Orthorhombic Nb3W from first principles

Nb3W was modelled from V3W (Immm; itself a constructed crystal) by replacing V by Nb.

How was it computed?
We optimised the atoms and lattice with plane-wave r2SCAN in VASP, keeping the symmetry. We then ran RPA@r2SCAN (VASP) on the result. For comparison we relaxed it with PBEsol (VASP) and the machine-learned potential PET-OMat-S.

Computing times, on virtual CPUs of a shared Intel Xeon server
Method | k-points | One run
r2SCAN (VASP) | 13×13×13 | not given
r2SCAN (GPAW) | 13×13×13 | 6.7 min on 8 CPUs
PBEsol (VASP) | 13×13×13 | not given
r2SCAN-L (VASP) | 13×13×13 | not given
RPA@r2SCAN (VASP) | n/a | not given
PET-OMat-S | n/a | under 1 s on 1 CPU
One run is the wall time to compute the 4-atom cell from scratch, at fixed geometry with those k-points, plus any analysis of its bands, orbitals and charges, which differs between methods. The RPA's time for a cell covers about twenty starts of its program, on the primitive cell and several k-meshes, which count as one run.

The RPA's numerical error is about 5 meV per atom in a crystal with a clear gap and 15 in one without, or at times three times that, so it doesn't resolve smaller differences. The Fermi velocity is from interpolated bands, which at times puts it 10 to 20% too low. The density of states is a broadened average over interpolated bands, and can be 20% or more from the value at the Fermi level itself.

Where are the atoms?
The crystal is orthorhombic, Immm (No. 71), with a = 3.252 Å, b = 4.607 Å, c = 9.292 Å. Its sites are Nb 2a (0, 0, 0), 4j (0, 1/2, 0.243); W 2c (0, 0, 1/2).

What does the calculation predict?
Property | r2SCAN | PBEsol | RPA@r2SCAN | PET-OMat-S
Formation energy (eV/atom) | −0.027 | −0.033 | −0.019 | −0.006
Volume per atom (Å³) | 17.40 | 16.95 | n/a | 17.69
Bulk modulus (GPa) | n/a | n/a | n/a | 194
Density of states at E_F (states/eV per atom) | 1.02 | 1.03 | n/a | n/a
Mean Fermi velocity (10⁵ m/s) | 5.0 | 5.0 | n/a | n/a

It has no band gap in r2SCAN, and the states at the Fermi level are mainly Nb d.

What is known of its stability?
At 0 K, PET-OMat-S finds no imaginary vibration in a supercell of 64 atoms.